Relaxed structures from a DFT study of these cases:
- bis(cyclopentadienyl)dihydridomolybdenum adsorbed on hydroxylated monoclinic ZrO2(-111), with 4.5 bridging OH per nm²
- the reaction O-H* + MoCp2H2 → O-MoH2(C5H5)* + CpH (MoCp2H2 = bis(cyclopentadienyl)dihydridomolybdenum) on hydroxylated monoclinic ZrO2(-111), with 4.5 bridging OH per nm²
- the reaction O-H* + MoCp2H2 → O-MoH(C5H5)2* + H2 (MoCp2H2 = bis(cyclopentadienyl)dihydridomolybdenum) on hydroxylated monoclinic ZrO2(-111), with 4.5 bridging OH per nm²
- the reaction MoCp2H2 → MoH(C5H5)2* + H* (MoCp2H2 = bis(cyclopentadienyl)dihydridomolybdenum) on hydroxylated monoclinic ZrO2(-111), with 4.5 bridging OH per nm²

They can include metastable forms and reference structures, such as a clean host or a free molecule. Learned potentials proposed many of the starting structures, and made any amorphous part.

A slab (C10H24MoO78Zr36), relaxed in r2SCAN+rVV10 with the first 45 atoms held:
149
Lattice="11.9703 0 0 -4.9808 11.1149 0 0 0 30" pbc="T T F"
H 0.136 2.003 6.001
H 6.455 5.707 6.001
H 0.808 9.414 6
H 7.439 2.71 6.131
H 1.79 6.416 6.131
H -3.862 10.115 6.135
O -0.314 2.757 6.399
O 6.005 6.461 6.4
O 0.357 10.167 6.4
O 7.946 3.331 6.665
O 2.297 7.037 6.664
O -3.355 10.739 6.665
O 10.665 0.424 7.316
O 5.014 4.129 7.315
O -0.636 7.834 7.316
O 4.15 0.677 7.63
O 8.146 0.699 7.563
Zr 9.684 2.355 7.648
O -1.501 4.382 7.631
O 2.496 4.404 7.561
Zr 4.033 6.059 7.648
O -3.154 8.109 7.562
O 4.819 8.087 7.63
Zr -1.617 9.764 7.648
Zr 3.741 2.632 8.046
Zr -1.91 6.337 8.046
Zr 4.411 10.042 8.046
Zr 6.226 0.108 8.101
Zr 0.575 3.813 8.1
Zr 6.894 7.518 8.101
O 1.75 2.014 8.175
O 8.07 5.719 8.178
O 2.42 9.424 8.178
Zr 0.501 0.4 8.405
Zr 6.821 4.106 8.405
Zr 1.17 7.811 8.405
O 5.89 2.14 8.743
O 0.24 5.845 8.743
O 6.559 9.55 8.743
O -0.659 2.231 9.026
O 5.661 5.936 9.027
O 0.01 9.641 9.027
O 8.57 3.07 9.241
O 2.919 6.775 9.241
O -2.731 10.48 9.24
O 3.797 3.013 9.994
O -1.854 6.716 9.988
O 4.469 10.428 9.984
O 6.681 0.2 10.318
O 1.039 3.9 10.322
O 7.357 7.604 10.314
O 0.243 0.316 10.546
O 6.562 4.022 10.545
O 0.91 7.723 10.545
Zr -0.086 5.734 10.844
Zr 6.234 9.439 10.843
Zr 5.554 2.036 10.853
O 4.244 0.465 11.018
O -1.403 4.169 11.01
O 4.915 7.876 11.001
Zr -0.281 2.342 11.17
Zr 6.039 6.046 11.166
Zr 0.386 9.749 11.166
Zr 8.62 3.562 11.262
Zr 2.97 7.264 11.258
Zr -2.683 10.962 11.264
O 9.742 1.73 11.421
O 4.094 5.434 11.425
O -1.558 9.133 11.419
Zr 8.423 0.163 11.576
Zr 2.782 3.862 11.6
Zr -2.877 7.566 11.587
O 1.78 1.872 11.891
O 8.094 5.581 11.889
O 2.445 9.288 11.874
O 7.301 2.001 12.11
O 1.656 5.697 12.114
O -3.999 9.4 12.112
O -1.113 6.58 12.44
O 5.207 10.294 12.43
O 4.548 2.892 12.467
O -0.223 2.837 13.195
O 6.11 6.569 13.18
O 0.445 10.245 13.192
O 8.983 3.668 13.398
O 3.347 7.381 13.389
O -2.312 11.059 13.398
O 8.09 0.049 13.676
O 2.444 3.751 13.706
O -3.2 7.455 13.694
Zr 1.526 1.776 14.026
Zr 7.846 5.497 14.039
Zr 2.199 9.194 14.018
O 0.933 7.59 14.227
O 0.272 0.175 14.279
Zr 7.764 2.085 14.311
O 6.59 3.885 14.294
Zr 2.111 5.796 14.319
Zr -3.537 9.486 14.34
Zr 4.597 3.27 14.424
Zr -1.05 6.962 14.379
Zr 5.268 10.672 14.365
O 9.842 1.516 14.765
Zr -1.351 3.539 14.786
O 4.176 5.246 14.791
Zr 4.982 7.274 14.754
O -1.459 8.921 14.796
O 6.498 8.891 14.81
Zr -0.678 10.936 14.773
O 5.847 1.483 14.856
O 0.198 5.201 14.878
O 3.324 1.747 15.117
O -2.319 5.455 15.11
O 3.989 9.193 15.12
O 0.394 2.568 15.77
O 6.652 6.258 15.76
O 1.059 9.955 15.762
O 8.68 3.103 16.037
O 2.953 6.874 16.025
O -2.65 10.54 16.04
H 0.909 3.221 16.257
H 6.36 5.487 16.272
H 1.555 10.558 16.325
H 1.869 0.181 16.421
H 2.484 7.63 16.399
H 8.214 3.805 16.51
H 4.504 1.399 17.097
H 7.174 1.73 17.33
H 4.614 3.796 17.306
H 6.69 4.091 17.712
H 4 6.152 17.698
C 5.055 1.541 18.012
C 6.454 1.728 18.133
H 6.608 6.495 18.243
C 4.514 5.836 18.595
Mo 5.449 3.709 18.797
C 5.89 6.008 18.884
C 4.465 1.693 19.289
H 3.416 1.591 19.515
C 6.762 1.994 19.498
C 3.911 5.132 19.674
H 2.865 4.893 19.766
H 7.748 2.126 19.911
C 6.174 5.407 20.138
C 5.522 1.966 20.214
C 4.941 4.874 20.636
H 7.13 5.403 20.637
H 5.409 2.092 21.279
H 4.804 4.394 21.591

A slab (C10H24MoO78Zr36), relaxed in r2SCAN+rVV10 with the first 45 atoms held:
149
Lattice="11.9703 0 0 -4.9808 11.1149 0 0 0 30" pbc="T T F"
H 0.136 2.003 6.001
H 6.455 5.707 6.001
H 0.808 9.414 6
H 7.439 2.71 6.131
H 1.79 6.416 6.131
H -3.862 10.115 6.135
O -0.314 2.757 6.399
O 6.005 6.461 6.4
O 0.357 10.167 6.4
O 7.946 3.331 6.665
O 2.297 7.037 6.664
O -3.355 10.739 6.665
O 10.665 0.424 7.316
O 5.014 4.129 7.315
O -0.636 7.834 7.316
O 4.15 0.677 7.63
O 8.146 0.699 7.563
Zr 9.684 2.355 7.648
O -1.501 4.382 7.631
O 2.496 4.404 7.561
Zr 4.033 6.059 7.648
O -3.154 8.109 7.562
O 4.819 8.087 7.63
Zr -1.617 9.764 7.648
Zr 3.741 2.632 8.046
Zr -1.91 6.337 8.046
Zr 4.411 10.042 8.046
Zr 6.226 0.108 8.101
Zr 0.575 3.813 8.1
Zr 6.894 7.518 8.101
O 1.75 2.014 8.175
O 8.07 5.719 8.178
O 2.42 9.424 8.178
Zr 0.501 0.4 8.405
Zr 6.821 4.106 8.405
Zr 1.17 7.811 8.405
O 5.89 2.14 8.743
O 0.24 5.845 8.743
O 6.559 9.55 8.743
O -0.659 2.231 9.026
O 5.661 5.936 9.027
O 0.01 9.641 9.027
O 8.57 3.07 9.241
O 2.919 6.775 9.241
O -2.731 10.48 9.24
O 3.799 3.016 9.982
O -1.86 6.702 9.992
O 4.471 10.423 9.987
O 6.686 0.192 10.312
O 1.026 3.905 10.316
O 7.355 7.598 10.323
O 0.239 0.312 10.546
O 6.569 4.022 10.545
O 0.908 7.721 10.543
Zr 5.559 2.031 10.838
Zr -0.092 5.737 10.846
Zr 6.233 9.439 10.85
O 4.252 0.463 11.021
O 4.918 7.875 11.02
O -1.406 4.166 11.052
Zr -0.273 2.335 11.178
Zr 6.037 6.041 11.175
Zr 0.386 9.744 11.167
Zr 8.623 3.551 11.279
Zr 2.968 7.263 11.259
Zr -2.681 10.964 11.255
O 9.742 1.729 11.435
O 4.088 5.438 11.41
O -1.565 9.13 11.406
Zr 8.426 0.152 11.569
Zr 2.773 3.87 11.575
Zr -2.879 7.566 11.592
O 1.805 1.872 11.853
O 8.095 5.564 11.911
O 2.447 9.281 11.878
O 7.301 1.994 12.102
O 1.649 5.704 12.113
O -4.001 9.404 12.109
O 4.555 2.922 12.419
O -1.11 6.598 12.445
O 5.206 10.295 12.444
O -0.181 2.802 13.191
O 6.08 6.516 13.207
O 0.426 10.188 13.189
O 3.333 7.364 13.397
O -2.307 11.068 13.389
O 8.952 3.661 13.505
O 8.083 0.035 13.665
O 2.457 3.753 13.672
O -3.221 7.463 13.689
Zr 1.546 1.768 14.01
Zr 2.177 9.185 14.026
Zr 7.827 5.483 14.054
O 0.25 0.173 14.229
Zr 7.731 2.018 14.304
Zr 2.129 5.79 14.328
O 0.936 7.585 14.3
Zr -3.558 9.497 14.327
Zr 4.582 3.253 14.363
O 6.593 3.859 14.387
Zr -1.064 6.98 14.383
Zr 5.251 10.706 14.381
O 5.757 1.444 14.682
O 9.784 1.585 14.774
Zr -1.262 3.591 14.811
O 0.19 5.203 14.84
O 4.182 5.225 14.804
Zr 4.958 7.265 14.793
O -1.478 8.922 14.809
Zr -0.689 10.951 14.774
O 6.491 8.914 14.863
O 3.317 1.773 15.141
O -2.348 5.498 15.139
O 3.985 9.191 15.105
O 0.47 2.522 15.708
O 6.692 6.311 15.787
O 1.073 10.028 15.765
O 3.015 6.859 16.036
O -2.682 10.557 16.022
H 1.599 10.698 16.226
H 7.759 1.192 16.348
H 7.787 2.991 16.306
H 7.198 6.966 16.28
H 1.836 0.189 16.418
H 2.557 7.611 16.429
H 0.874 2.929 16.477
H 10.503 0.923 16.839
O 9.924 3.411 16.806
H 6.118 4.277 16.972
H 9.679 4.318 17.024
H 5.233 1.747 17.4
H 3.544 10.252 17.439
Mo 8.232 2.167 17.706
C 9.935 0.831 17.753
C 6.363 3.631 17.804
C 5.916 2.299 18.03
C 3.906 11.032 18.095
C 10.15 1.61 18.941
C 7.243 3.98 18.861
H -1.065 2.376 19.034
H 7.733 4.933 18.989
C 6.464 1.854 19.26
C 3.829 10.973 19.556
H 6.291 0.894 19.718
C 7.281 2.886 19.769
C 9.564 0.87 20.057
H 3.189 10.304 20.114
H 7.844 2.852 20.687
H 9.641 1.159 21.096

A slab (C10H24MoO78Zr36), relaxed in r2SCAN+rVV10 with the first 45 atoms held:
149
Lattice="11.9703 0 0 -4.9808 11.1149 0 0 0 30" pbc="T T F"
H 0.136 2.003 6.001
H 6.455 5.707 6.001
H 0.808 9.414 6
H 7.439 2.71 6.131
H 1.79 6.416 6.131
H -3.862 10.115 6.135
O -0.314 2.757 6.399
O 6.005 6.461 6.4
O 0.357 10.167 6.4
O 7.946 3.331 6.665
O 2.297 7.037 6.664
O -3.355 10.739 6.665
O 10.665 0.424 7.316
O 5.014 4.129 7.315
O -0.636 7.834 7.316
O 4.15 0.677 7.63
O 8.146 0.699 7.563
Zr 9.684 2.355 7.648
O -1.501 4.382 7.631
O 2.496 4.404 7.561
Zr 4.033 6.059 7.648
O -3.154 8.109 7.562
O 4.819 8.087 7.63
Zr -1.617 9.764 7.648
Zr 3.741 2.632 8.046
Zr -1.91 6.337 8.046
Zr 4.411 10.042 8.046
Zr 6.226 0.108 8.101
Zr 0.575 3.813 8.1
Zr 6.894 7.518 8.101
O 1.75 2.014 8.175
O 8.07 5.719 8.178
O 2.42 9.424 8.178
Zr 0.501 0.4 8.405
Zr 6.821 4.106 8.405
Zr 1.17 7.811 8.405
O 5.89 2.14 8.743
O 0.24 5.845 8.743
O 6.559 9.55 8.743
O -0.659 2.231 9.026
O 5.661 5.936 9.027
O 0.01 9.641 9.027
O 8.57 3.07 9.241
O 2.919 6.775 9.241
O -2.731 10.48 9.24
O 3.804 3.019 9.989
O -1.844 6.751 9.969
O 4.464 10.429 9.992
O 6.685 0.193 10.328
O 1.031 3.895 10.306
O 7.352 7.613 10.306
O 0.249 0.325 10.543
O 6.556 4.014 10.542
O 0.914 7.733 10.546
Zr -0.093 5.736 10.833
Zr 6.23 9.451 10.84
Zr 5.558 2.027 10.855
O 4.246 0.464 11.008
O -1.412 4.16 10.973
O 4.92 7.88 11.005
Zr 6.038 6.043 11.144
Zr -0.292 2.343 11.162
Zr 0.402 9.742 11.209
Zr 8.619 3.55 11.253
Zr 2.967 7.29 11.276
Zr -2.675 10.977 11.26
O 9.74 1.725 11.435
O 4.107 5.441 11.446
O -1.546 9.138 11.463
Zr 8.409 0.143 11.609
Zr 2.778 3.874 11.567
Zr -2.883 7.574 11.559
O 1.776 1.894 11.892
O 8.092 5.582 11.854
O 2.465 9.293 11.915
O 7.296 1.989 12.123
O 1.661 5.691 12.066
O -3.993 9.424 12.105
O -1.205 6.496 12.396
O 5.226 10.313 12.439
O 4.53 2.895 12.458
O -0.217 2.885 13.192
O 6.138 6.576 13.179
O 0.482 10.346 13.21
O 8.984 3.662 13.386
O 3.399 7.363 13.406
O -2.288 11.108 13.401
O 8.101 0.047 13.728
O 2.476 3.829 13.686
O -3.181 7.481 13.673
O 0.843 7.626 13.768
Zr 1.53 1.825 14.022
Zr 7.896 5.485 13.999
Zr 2.19 9.138 14.132
O 6.555 3.926 14.211
O 0.291 0.222 14.272
Zr 7.734 2.092 14.326
Zr 2.059 5.87 14.258
Zr -1.052 7.004 14.305
Zr -3.486 9.525 14.318
Zr 4.571 3.355 14.388
Zr 5.283 10.713 14.364
Zr 5.1 7.301 14.733
O 9.837 1.553 14.807
Zr -1.362 3.559 14.774
O -1.439 8.945 14.815
O 6.574 8.937 14.847
Zr -0.649 11.024 14.768
O 5.804 1.562 14.853
O 0.19 5.283 14.854
O 4.065 5.366 15.031
O 3.314 1.844 15.119
O -2.307 5.472 15.092
O 4.086 9.165 15.074
O 6.789 6.229 15.699
O 0.396 2.634 15.762
O 2.171 7.402 15.82
O 1.02 10.005 15.785
O 8.595 3.177 16.015
O -2.626 10.591 16.039
H 0.907 3.294 16.242
H 0.833 9.241 16.344
H 1.894 0.238 16.408
H 8.131 3.936 16.385
H 7.156 6.7 16.454
H 2.846 7.472 16.512
H 5.915 9.675 16.901
H 4.892 7.429 17.034
H 4.115 5.146 17.18
H 3.254 9.877 17.458
C 5.453 9.667 17.876
C 4.09 5.486 18.206
C 4.048 9.703 18.169
H 2.07 6.431 18.334
H 6.428 7.231 18.524
Mo 4.809 7.647 18.731
C 3.023 6.223 18.795
H 6.08 4.876 18.975
C 5.138 5.37 19.146
C 6.173 9.532 19.091
H 7.245 9.467 19.178
C 3.933 9.558 19.582
C 3.436 6.563 20.123
C 5.243 9.447 20.145
H 3.009 9.549 20.139
C 4.754 6.043 20.34
H 2.844 7.095 20.851
H 5.33 6.101 21.249
H 5.479 9.307 21.189

A slab (C10H24MoO78Zr36), relaxed in r2SCAN+rVV10 with the first 45 atoms held:
149
Lattice="11.9703 0 0 -4.9808 11.1149 0 0 0 30" pbc="T T F"
H 0.136 2.003 6.001
H 6.455 5.707 6.001
H 0.808 9.414 6
H 7.439 2.71 6.131
H 1.79 6.416 6.131
H -3.862 10.115 6.135
O -0.314 2.757 6.399
O 6.005 6.461 6.4
O 0.357 10.167 6.4
O 7.946 3.331 6.665
O 2.297 7.037 6.664
O -3.355 10.739 6.665
O 10.665 0.424 7.316
O 5.014 4.129 7.315
O -0.636 7.834 7.316
O 4.15 0.677 7.63
O 8.146 0.699 7.563
Zr 9.684 2.355 7.648
O -1.501 4.382 7.631
O 2.496 4.404 7.561
Zr 4.033 6.059 7.648
O -3.154 8.109 7.562
O 4.819 8.087 7.63
Zr -1.617 9.764 7.648
Zr 3.741 2.632 8.046
Zr -1.91 6.337 8.046
Zr 4.411 10.042 8.046
Zr 6.226 0.108 8.101
Zr 0.575 3.813 8.1
Zr 6.894 7.518 8.101
O 1.75 2.014 8.175
O 8.07 5.719 8.178
O 2.42 9.424 8.178
Zr 0.501 0.4 8.405
Zr 6.821 4.106 8.405
Zr 1.17 7.811 8.405
O 5.89 2.14 8.743
O 0.24 5.845 8.743
O 6.559 9.55 8.743
O -0.659 2.231 9.026
O 5.661 5.936 9.027
O 0.01 9.641 9.027
O 8.57 3.07 9.241
O 2.919 6.775 9.241
O -2.731 10.48 9.24
O 3.798 3.015 9.985
O -1.854 6.716 9.987
O 4.47 10.422 9.987
O 6.685 0.193 10.316
O 1.031 3.903 10.319
O 7.356 7.606 10.317
O 0.239 0.316 10.549
O 6.563 4.02 10.546
O 0.909 7.725 10.545
Zr 5.558 2.031 10.839
Zr -0.088 5.738 10.844
Zr 6.236 9.439 10.844
O 4.247 0.464 11.011
O -1.403 4.167 11.022
O 4.916 7.875 11.008
Zr -0.285 2.344 11.19
Zr 6.035 6.046 11.168
Zr 0.385 9.749 11.173
Zr 8.625 3.557 11.267
Zr 2.968 7.264 11.262
Zr -2.683 10.969 11.261
O 9.74 1.723 11.428
O 4.092 5.434 11.417
O -1.559 9.136 11.416
Zr 8.425 0.149 11.574
Zr 2.774 3.869 11.579
Zr -2.874 7.571 11.583
O 1.779 1.88 11.873
O 8.1 5.579 11.88
O 2.445 9.283 11.883
O 7.3 1.992 12.104
O 1.651 5.702 12.11
O -3.998 9.405 12.112
O 4.542 2.887 12.431
O -1.114 6.589 12.436
O 5.21 10.287 12.442
O -0.231 2.823 13.227
O 6.092 6.542 13.192
O 0.443 10.239 13.2
O 8.988 3.658 13.419
O 3.348 7.366 13.396
O -2.303 11.069 13.392
O 8.093 0.039 13.673
O 2.456 3.759 13.677
O -3.209 7.458 13.688
Zr 1.541 1.781 14.015
Zr 7.852 5.486 14.009
Zr 2.194 9.188 14.031
O 0.935 7.585 14.233
O 0.263 0.177 14.258
Zr 7.747 2.063 14.278
O 6.582 3.89 14.259
Zr 2.111 5.789 14.329
Zr -3.535 9.499 14.327
Zr 4.596 3.265 14.37
Zr -1.052 6.966 14.375
Zr 5.269 10.674 14.376
O 5.833 1.491 14.831
O 9.79 1.53 14.81
O 4.187 5.224 14.807
Zr 4.966 7.243 14.785
O -1.467 8.922 14.795
Zr -0.675 10.953 14.793
Zr -1.342 3.541 14.864
O 0.193 5.211 14.88
O 6.512 8.902 14.871
O 3.335 1.764 15.114
O -2.329 5.463 15.114
O 3.998 9.178 15.114
O 0.5 2.567 15.72
O 6.724 6.269 15.767
O 1.062 9.97 15.761
O 2.987 6.853 16.027
O -2.647 10.555 16.026
O 8.443 3.164 16.077
H 7.217 6.956 16.231
H 7.832 3.878 16.3
H 1.885 0.197 16.421
H 0.961 3.072 16.394
H 2.536 7.598 16.442
H 1.552 10.509 16.393
H 10.514 1.862 16.887
H 8.422 0.366 17.062
H -0.563 5.1 17.253
H 8.809 5.718 17.607
H 10.834 1.73 17.74
H 6.551 2.222 17.714
C 8.369 0.957 17.972
Mo 9.48 2.798 17.991
C -1.212 4.721 18.031
C 9.403 5.107 18.27
C 7.353 1.898 18.368
C -0.832 3.88 19.127
C 9.152 0.798 19.174
H 9.967 0.092 19.264
H 0.144 3.448 19.288
C 8.981 4.573 19.514
C 7.229 1.843 19.832
C 10.042 3.804 20.035
H 8.007 4.694 19.961
C 8.306 1.185 20.316
H 6.462 2.347 20.403
H 10.022 3.246 20.957
H 8.575 1.05 21.354

A slab (C10H24MoO78Zr36), relaxed in r2SCAN+rVV10 with the first 45 atoms held:
149
Lattice="11.9703 0 0 -4.9808 11.1149 0 0 0 30" pbc="T T F"
H 0.136 2.003 6.001
H 6.455 5.707 6.001
H 0.808 9.414 6
H 7.439 2.71 6.131
H 1.79 6.416 6.131
H -3.862 10.115 6.135
O -0.314 2.757 6.399
O 6.005 6.461 6.4
O 0.357 10.167 6.4
O 7.946 3.331 6.665
O 2.297 7.037 6.664
O -3.355 10.739 6.665
O 10.665 0.424 7.316
O 5.014 4.129 7.315
O -0.636 7.834 7.316
O 4.15 0.677 7.63
O 8.146 0.699 7.563
Zr 9.684 2.355 7.648
O -1.501 4.382 7.631
O 2.496 4.404 7.561
Zr 4.033 6.059 7.648
O -3.154 8.109 7.562
O 4.819 8.087 7.63
Zr -1.617 9.764 7.648
Zr 3.741 2.632 8.046
Zr -1.91 6.337 8.046
Zr 4.411 10.042 8.046
Zr 6.226 0.108 8.101
Zr 0.575 3.813 8.1
Zr 6.894 7.518 8.101
O 1.75 2.014 8.175
O 8.07 5.719 8.178
O 2.42 9.424 8.178
Zr 0.501 0.4 8.405
Zr 6.821 4.106 8.405
Zr 1.17 7.811 8.405
O 5.89 2.14 8.743
O 0.24 5.845 8.743
O 6.559 9.55 8.743
O -0.659 2.231 9.026
O 5.661 5.936 9.027
O 0.01 9.641 9.027
O 8.57 3.07 9.241
O 2.919 6.775 9.241
O -2.731 10.48 9.24
O 3.797 3.008 9.989
O -1.852 6.72 9.987
O 4.466 10.423 9.993
O 6.69 0.197 10.323
O 1.037 3.898 10.315
O 7.352 7.61 10.319
O 0.242 0.316 10.545
O 6.561 4.017 10.546
O 0.912 7.725 10.547
Zr 5.564 2.029 10.845
Zr -0.087 5.734 10.844
Zr 6.224 9.446 10.855
O 4.248 0.463 11.011
O -1.405 4.17 11.005
O 4.914 7.874 11.019
Zr -0.283 2.34 11.167
Zr 6.036 6.045 11.167
Zr 0.39 9.751 11.17
Zr 8.62 3.56 11.257
Zr 2.968 7.257 11.263
Zr -2.679 10.965 11.258
O 9.742 1.731 11.419
O 4.09 5.426 11.412
O -1.556 9.136 11.42
Zr 8.436 0.156 11.601
Zr 2.775 3.861 11.586
Zr -2.876 7.57 11.58
O 1.78 1.871 11.884
O 8.095 5.585 11.875
O 2.448 9.283 11.889
O 7.306 1.994 12.118
O 1.649 5.692 12.111
O -3.995 9.409 12.109
O 4.542 2.879 12.443
O -1.111 6.582 12.441
O 5.215 10.302 12.46
O -0.211 2.853 13.186
O 6.089 6.522 13.194
O 0.439 10.244 13.197
O 8.987 3.684 13.389
O 3.337 7.343 13.39
O -2.306 11.071 13.397
O 8.089 0.044 13.709
O 2.447 3.749 13.694
O -3.202 7.458 13.682
Zr 1.528 1.776 14.017
Zr 7.842 5.49 14.018
Zr 2.195 9.18 14.021
O 0.268 0.185 14.278
Zr 7.765 2.088 14.314
O 6.59 3.882 14.269
Zr 2.119 5.786 14.329
O 0.936 7.581 14.261
Zr -3.539 9.495 14.315
Zr 4.601 3.255 14.383
Zr -1.051 6.965 14.378
Zr 5.262 10.67 14.425
O 9.844 1.551 14.722
Zr -1.354 3.554 14.763
O 4.188 5.211 14.804
Zr 4.971 7.242 14.784
O -1.463 8.923 14.8
O 6.518 8.88 14.81
Zr -0.678 10.945 14.79
O 5.844 1.489 14.873
O 0.193 5.192 14.873
O 3.321 1.755 15.121
O -2.331 5.473 15.119
O 3.994 9.14 15.08
O 0.385 2.57 15.781
O 6.714 6.272 15.768
O 1.069 9.969 15.767
O 8.663 3.124 16.039
O 3.003 6.84 16.035
O -2.661 10.536 16.043
H 0.893 3.266 16.214
H 7.226 6.909 16.278
H 1.599 10.605 16.261
H 1.881 0.191 16.423
H 8.207 3.875 16.437
H 2.56 7.601 16.429
H 11.306 0.66 16.755
C 5.679 11.045 17.229
H 8.682 1.004 17.255
C 9.257 0.128 17.519
H 7.056 9.321 17.677
C 6.079 9.767 17.762
C 3.832 10.073 18.195
C 4.919 9.179 18.335
H 0.308 2.096 18.368
H 2.834 9.9 18.566
H 4.878 8.221 18.827
C -0.084 1.781 19.322
Mo 10.46 0.056 19.431
H 10.024 3.022 19.535
C 10.685 2.268 19.929
H 1.429 0.276 20.032
C 0.505 0.807 20.191
H 9.003 0.07 20.27
H 5.613 9.879 20.501
C 10.549 1.601 21.177
C 11.638 0.71 21.336
H 9.741 1.734 21.877
H 11.796 0.056 22.176

A slab (C10H24MoO78Zr36), relaxed in r2SCAN+rVV10 with the first 45 atoms held:
149
Lattice="11.9703 0 0 -4.9808 11.1149 0 0 0 30" pbc="T T F"
H 0.136 2.003 6.001
H 6.455 5.707 6.001
H 0.808 9.414 6
H 7.439 2.71 6.131
H 1.79 6.416 6.131
H -3.862 10.115 6.135
O -0.314 2.757 6.399
O 6.005 6.461 6.4
O 0.357 10.167 6.4
O 7.946 3.331 6.665
O 2.297 7.037 6.664
O -3.355 10.739 6.665
O 10.665 0.424 7.316
O 5.014 4.129 7.315
O -0.636 7.834 7.316
O 4.15 0.677 7.63
O 8.146 0.699 7.563
Zr 9.684 2.355 7.648
O -1.501 4.382 7.631
O 2.496 4.404 7.561
Zr 4.033 6.059 7.648
O -3.154 8.109 7.562
O 4.819 8.087 7.63
Zr -1.617 9.764 7.648
Zr 3.741 2.632 8.046
Zr -1.91 6.337 8.046
Zr 4.411 10.042 8.046
Zr 6.226 0.108 8.101
Zr 0.575 3.813 8.1
Zr 6.894 7.518 8.101
O 1.75 2.014 8.175
O 8.07 5.719 8.178
O 2.42 9.424 8.178
Zr 0.501 0.4 8.405
Zr 6.821 4.106 8.405
Zr 1.17 7.811 8.405
O 5.89 2.14 8.743
O 0.24 5.845 8.743
O 6.559 9.55 8.743
O -0.659 2.231 9.026
O 5.661 5.936 9.027
O 0.01 9.641 9.027
O 8.57 3.07 9.241
O 2.919 6.775 9.241
O -2.731 10.48 9.24
O 3.795 3.011 9.984
O -1.856 6.71 9.991
O 4.466 10.426 9.991
O 6.687 0.192 10.318
O 1.03 3.902 10.311
O 7.354 7.603 10.321
O 0.242 0.313 10.543
O 6.564 4.02 10.544
O 0.911 7.723 10.546
Zr 5.57 2.028 10.845
Zr -0.093 5.733 10.845
Zr 6.227 9.443 10.845
O 4.251 0.465 11.025
O -1.407 4.166 11.031
O 4.918 7.874 11.02
Zr -0.277 2.335 11.155
Zr 6.035 6.042 11.167
Zr 0.391 9.746 11.17
Zr 8.614 3.54 11.278
Zr 2.967 7.264 11.261
Zr -2.678 10.964 11.257
O 9.75 1.726 11.426
O 4.086 5.438 11.408
O -1.564 9.131 11.41
Zr 8.42 0.167 11.599
Zr 2.774 3.868 11.576
Zr -2.877 7.568 11.588
O 1.787 1.872 11.872
O 8.093 5.568 11.895
O 2.453 9.286 11.889
O 7.301 1.994 12.113
O 1.649 5.7 12.112
O -3.999 9.406 12.112
O 4.554 2.924 12.42
O -1.111 6.588 12.447
O 5.208 10.292 12.445
O -0.188 2.853 13.173
O 6.081 6.503 13.204
O 0.43 10.19 13.189
O 8.962 3.656 13.45
O 3.339 7.358 13.399
O -2.302 11.076 13.393
O 8.097 0.05 13.701
O 2.452 3.75 13.681
O -3.219 7.454 13.689
Zr 1.539 1.771 14.017
Zr 7.83 5.484 14.024
Zr 2.185 9.192 14.031
O 0.267 0.178 14.247
Zr 2.129 5.786 14.325
O 0.941 7.576 14.291
Zr -3.539 9.496 14.324
Zr 7.766 2.062 14.439
Zr 4.593 3.239 14.363
O 6.615 3.862 14.428
Zr -1.054 6.971 14.384
Zr 5.263 10.676 14.379
O 5.754 1.444 14.678
O 9.877 1.55 14.739
Zr -1.286 3.559 14.738
O 4.192 5.215 14.802
Zr 4.958 7.244 14.796
O -1.474 8.915 14.795
Zr -0.678 10.957 14.775
O 0.195 5.186 14.856
O 6.511 8.901 14.865
O 3.301 1.781 15.146
O -2.335 5.472 15.133
O 3.993 9.168 15.117
O 0.4 2.551 15.758
O 6.723 6.311 15.786
O 1.059 9.999 15.754
O 3.015 6.84 16.04
O -2.658 10.549 16.027
O 8.885 3.24 16.232
H 7.212 7.036 16.19
H 1.588 10.653 16.238
H 7.839 1.057 16.251
H 0.924 3.148 16.302
H 1.863 0.182 16.426
H 8.618 4.153 16.404
H 2.562 7.598 16.426
H 5.531 3.825 16.793
H 10.231 0.794 16.889
H 7.016 0.578 17.661
Mo 7.871 2.016 17.718
C 5.996 3.408 17.673
C 9.784 0.948 17.86
H 4.9 1.526 18.138
H 7.493 4.995 18.114
H 3.666 10.214 18.325
C 5.662 2.243 18.403
H 10.639 2.914 18.429
C 7.024 4.067 18.409
C 8.983 0.074 18.652
C 10.032 2.064 18.713
C 6.448 2.218 19.605
C 7.256 3.363 19.62
C 9.145 0.453 20.056
C 9.795 1.644 20.093
H 6.419 1.45 20.362
H 7.968 3.63 20.384
H 3.752 11.023 20.893
H 10 2.244 20.968
